Relaxed structures: Y2Fe2CGe2

In Y2Fe2CGe2, every Fe atom was replaced by Ni or Os. Each began in the structure of Y2Fe2CGe2, and the atoms and the lattice relaxed within its symmetry.

Y2Fe2CGe2 (C2/m), relaxed in PBEsol (GPAW):
{"group": "C2/m", "cell": {"a": 10.57, "b": 3.935, "c": 6.729, "beta": 128.48}, "sites": [["C", "2a", 0, 0, 0], ["Fe", "4i", 0.1977, 0, 0.0913], ["Ge", "4i", 0.1626, 0, 0.709], ["Y", "4i", 0.0571, 0.5, 0.2887]]}

Y2Fe2CGe2 (C2/m), relaxed in BEEF-vdW (VASP):
{"group": "C2/m", "cell": {"a": 10.705, "b": 3.982, "c": 6.817, "beta": 128.46}, "sites": [["C", "2a", 0, 0, 0], ["Fe", "4i", 0.1958, 0, 0.0897], ["Ge", "4i", 0.1641, 0, 0.7096], ["Y", "4i", 0.0562, 0.5, 0.2888]]}

Y2Ni2CGe2 (C2/m), relaxed in PBEsol (GPAW):
{"group": "C2/m", "cell": {"a": 10.669, "b": 3.911, "c": 6.743, "beta": 128.15}, "sites": [["C", "2a", 0, 0, 0], ["Ge", "4i", 0.1567, 0, 0.6113], ["Ni", "4i", 0.1972, 0, 0.2962], ["Y", "4i", 0.0615, 0.5, 0.8306]]}

Y2Ni2CGe2 (C2/m), relaxed in BEEF-vdW (VASP):
{"group": "C2/m", "cell": {"a": 10.918, "b": 3.946, "c": 6.846, "beta": 128.27}, "sites": [["C", "2a", 0, 0, 0], ["Ge", "4i", 0.156, 0, 0.6136], ["Ni", "4i", 0.1964, 0, 0.2978], ["Y", "4i", 0.0614, 0.5, 0.8316]]}

Y2Os2CGe2 (C2/m), relaxed in PBEsol (GPAW):
{"group": "C2/m", "cell": {"a": 10.908, "b": 4.096, "c": 6.789, "beta": 127.79}, "sites": [["C", "2a", 0, 0, 0], ["Ge", "4i", 0.1535, 0, 0.6888], ["Os", "4i", 0.2025, 0, 0.0992], ["Y", "4i", 0.0614, 0.5, 0.2922]]}

Y2Os2CGe2 (C2/m), relaxed in BEEF-vdW (VASP):
{"group": "C2/m", "cell": {"a": 11.063, "b": 4.144, "c": 6.872, "beta": 127.8}, "sites": [["C", "2a", 0, 0, 0], ["Ge", "4i", 0.1543, 0, 0.6892], ["Os", "4i", 0.2017, 0, 0.0993], ["Y", "4i", 0.0609, 0.5, 0.2927]]}

Y2Os2CGe2 (C2/m), held on the lattice of Y2Fe2CGe2, relaxed in r2SCAN (VASP):
{"group": "C2/m", "cell": {"a": 10.654, "b": 3.959, "c": 6.797, "beta": 128.6}, "sites": [["C", "2a", 0, 0, 0], ["Ge", "4i", 0.1471, 0, 0.6807], ["Os", "4i", 0.2061, 0, 0.0986], ["Y", "4i", 0.0655, 0.5, 0.2938]]}

Y2Os2CGe2 (C2/m), held on the lattice of Y2Fe2CGe2, relaxed in PBEsol (GPAW):
{"group": "C2/m", "cell": {"a": 10.57, "b": 3.935, "c": 6.729, "beta": 128.48}, "sites": [["C", "2a", 0, 0, 0], ["Ge", "4i", 0.1474, 0, 0.6768], ["Os", "4i", 0.206, 0, 0.0969], ["Y", "4i", 0.0649, 0.5, 0.2926]]}

Y2Os2CGe2 (C2/m), held on the lattice of Y2Fe2CGe2, relaxed in BEEF-vdW (VASP):
{"group": "C2/m", "cell": {"a": 10.705, "b": 3.982, "c": 6.817, "beta": 128.46}, "sites": [["C", "2a", 0, 0, 0], ["Ge", "4i", 0.1474, 0, 0.6774], ["Os", "4i", 0.2059, 0, 0.0979], ["Y", "4i", 0.0648, 0.5, 0.2931]]}
